Relaxed crystal structures

Nb3V2Si3 (P63/mcm), relaxed in r2SCAN:
{"group": "P6_3/mcm", "cell": {"a": 7.385, "c": 4.983}, "sites": [["V", "4d", "1/3", "2/3", 0], ["Nb", "6g", 0.2462, 0, 0.25], ["Si", "6g", 0.5973, 0, 0.25]]}

Nb3Mo2Si3 (P63/mcm), relaxed in r2SCAN:
{"group": "P6_3/mcm", "cell": {"a": 7.447, "c": 5.13}, "sites": [["Mo", "4d", "1/3", "2/3", 0], ["Nb", "6g", 0.2436, 0, 0.25], ["Si", "6g", 0.6007, 0, 0.25]]}

Nb4VSi3 (P-31m), relaxed in r2SCAN:
{"group": "P-31m", "cell": {"a": 7.466, "c": 5.116}, "sites": [["V", "2c", "1/3", "2/3", 0], ["Nb", "2d", "1/3", "2/3", 0.5], ["Nb", "6k", 0.2477, 0, 0.2577], ["Si", "6k", 0.6016, 0, 0.228]]}

Nb2FeNiSi2 (I-42d), relaxed in r2SCAN:
{"group": "I-42d", "cell": {"a": 5.624, "c": 11.231}, "sites": [["Fe", "4a", 0, 0, 0], ["Ni", "4b", 0, 0, 0.5], ["Nb", "8d", 0.2449, 0.25, 0.125], ["Si", "8d", 0.7545, 0.25, 0.125]]}

Nb3V2GeSi2 (Cmcm), relaxed in r2SCAN:
{"group": "Cmcm", "cell": {"a": 13.121, "b": 7.294, "c": 4.995}, "sites": [["V", "8e", 0.3305, 0, 0], ["Nb", "4c", 0, 0.2048, 0.25], ["Nb", "8g", 0.1272, 0.8744, 0.25], ["Ge", "4c", 0, 0.5907, 0.25], ["Si", "8g", 0.2987, 0.7017, 0.25]]}

Nb3V2Si3 (Cmcm), no spin, relaxed in r2SCAN:
{"group": "Cmcm", "cell": {"a": 13.012, "b": 7.258, "c": 4.978}, "sites": [["V", "8e", 0.3339, 0, 0], ["Nb", "4c", 0, 0.2212, 0.25], ["Nb", "8g", 0.1255, 0.8733, 0.25], ["Si", "4c", 0, 0.5909, 0.25], ["Si", "8g", 0.2985, 0.7008, 0.25]]}
